Relaxed structures: Hg0.6875Zn0.3125Te/MgSe on Zn0.875Cd0.125Te(001)

Each layer is strained to the substrate's lattice, and an alloy is one quasirandom cell.

Bulk Hg0.6875Zn0.3125Te, strained in its (001) plane (11 Hg, 16 Te and 5 Zn atoms), relaxed in r2SCAN+rVV10:
32
Lattice="8.6861 0 0 0 8.6861 0 0 0 13.4474" pbc="T T T"
Hg 4.355 4.375 0.725
Hg 8.673 4.379 0.737
Zn 4.364 8.656 0.738
Hg 8.682 8.649 0.752
Te 2.293 8.681 2.371
Te 6.404 8.671 2.396
Te 2.173 4.34 2.468
Te 6.512 4.346 2.493
Hg 2.219 2.144 4.203
Hg 6.467 2.143 4.209
Hg 2.223 6.534 4.197
Hg 6.469 6.535 4.202
Te 8.685 2.157 5.917
Te 8.682 6.522 5.891
Te 4.356 6.411 6.027
Te 4.344 2.28 6.053
Hg 4.374 8.68 7.641
Zn 4.372 4.362 7.674
Hg 8.65 4.353 7.684
Hg 8.644 8.671 7.665
Te 2.283 4.453 9.273
Te 6.396 4.342 9.383
Te 2.172 8.586 9.354
Te 6.504 0.004 9.461
Hg 2.21 2.199 10.926
Zn 6.464 2.182 10.926
Zn 2.218 6.507 10.927
Zn 6.476 6.507 10.928
Te 0.008 6.501 12.363
Te 8.577 2.181 12.473
Te 4.344 6.614 12.497
Te 4.444 2.07 12.603

Bulk MgSe, strained in its (001) plane (MgSe), relaxed in r2SCAN+rVV10:
{"group": "C2", "cell": {"a": 5.61, "b": 6.142, "c": 4.159, "beta": 132.41}, "sites": [["Mg", "2a", 0, 0.125, 0], ["Se", "2b", 0, 0.875, 0.5]]}

A superlattice of the two layers (18 Hg, 24 Mg, 24 Se, 24 Te and 6 Zn atoms), relaxed in r2SCAN:
96
Lattice="8.6861 0 0 0 8.6861 0 0 0 37.0747" pbc="T T T"
Zn 4.346 0.011 0.712
Hg 0.016 4.336 0.682
Hg 4.329 4.335 0.764
Hg 0.026 0.009 0.904
Te 2.339 0.001 2.438
Te 6.372 0.03 2.406
Te 6.538 4.314 2.447
Te 2.149 4.341 2.484
Hg 6.483 6.524 4.131
Hg 2.212 2.158 4.234
Hg 6.477 2.162 4.238
Hg 2.226 6.525 4.234
Te -0.001 2.166 5.942
Te 8.66 6.518 5.881
Te 4.394 6.402 6.009
Te 4.347 2.289 6.062
Hg 4.369 8.668 7.626
Zn 4.372 4.369 7.675
Hg 8.641 4.368 7.703
Hg 8.639 8.656 7.671
Te 2.285 4.458 9.267
Te 6.387 4.344 9.383
Te 2.175 8.594 9.351
Te 6.494 0.005 9.458
Hg 2.212 2.207 10.938
Zn 6.462 2.182 10.924
Zn 2.221 6.511 10.921
Zn 6.469 6.509 10.924
Te 0.005 6.484 12.343
Te 8.57 2.209 12.468
Te 4.342 6.608 12.496
Te 4.45 2.086 12.613
Hg 8.667 8.648 14.143
Hg 4.363 4.387 14.206
Hg 8.648 4.396 14.213
Zn 4.368 8.656 14.177
Te 6.42 8.636 15.82
Te 2.267 8.678 15.767
Te 2.162 4.343 15.922
Te 6.509 4.377 15.988
Hg 2.184 2.115 17.614
Hg 6.496 2.108 17.613
Hg 2.189 6.561 17.615
Hg 6.497 6.566 17.726
Te 8.685 2.139 19.369
Te 4.339 2.152 19.406
Te 0.03 6.543 19.409
Te 4.31 6.529 19.449
Mg 0.004 4.327 21.043
Mg 0.004 0.012 21.107
Mg 4.337 0.013 21.123
Mg 4.338 4.326 21.084
Se 2.167 0.006 22.512
Se 6.517 0.003 22.498
Se 2.162 4.333 22.476
Se 6.523 4.336 22.464
Mg 2.17 2.179 23.899
Mg 6.516 2.178 23.888
Mg 2.17 6.503 23.882
Mg 6.516 6.503 23.876
Se 4.346 2.171 25.273
Se 8.683 2.171 25.273
Se 4.345 6.51 25.262
Se 8.684 6.51 25.261
Mg -0.001 4.344 26.656
Mg 4.345 4.343 26.661
Mg 0 8.681 26.656
Mg 4.345 8.681 26.665
Se 2.169 4.342 28.033
Se 6.518 4.342 28.034
Se 2.167 8.683 28.046
Se 6.52 8.682 28.048
Mg 2.163 2.176 29.432
Mg 6.526 2.176 29.432
Mg 2.163 6.505 29.434
Mg 6.527 6.505 29.433
Se 0.001 2.19 30.832
Se 4.345 2.181 30.796
Se 0.001 6.491 30.831
Se 4.346 6.501 30.794
Mg 4.347 4.342 32.201
Mg 0 8.683 32.192
Mg 4.347 8.683 32.162
Mg 0.001 4.342 32.268
Se 2.185 8.68 33.541
Se 6.505 8.682 33.549
Se 2.204 4.346 33.625
Se 6.488 4.344 33.631
Mg 2.198 2.138 34.962
Mg 6.494 2.139 34.975
Mg 2.199 6.545 34.98
Mg 6.494 6.545 34.987
Se 0.008 2.122 36.277
Se 0.006 6.565 36.295
Se 4.34 2.04 36.387
Se 4.343 6.646 36.407
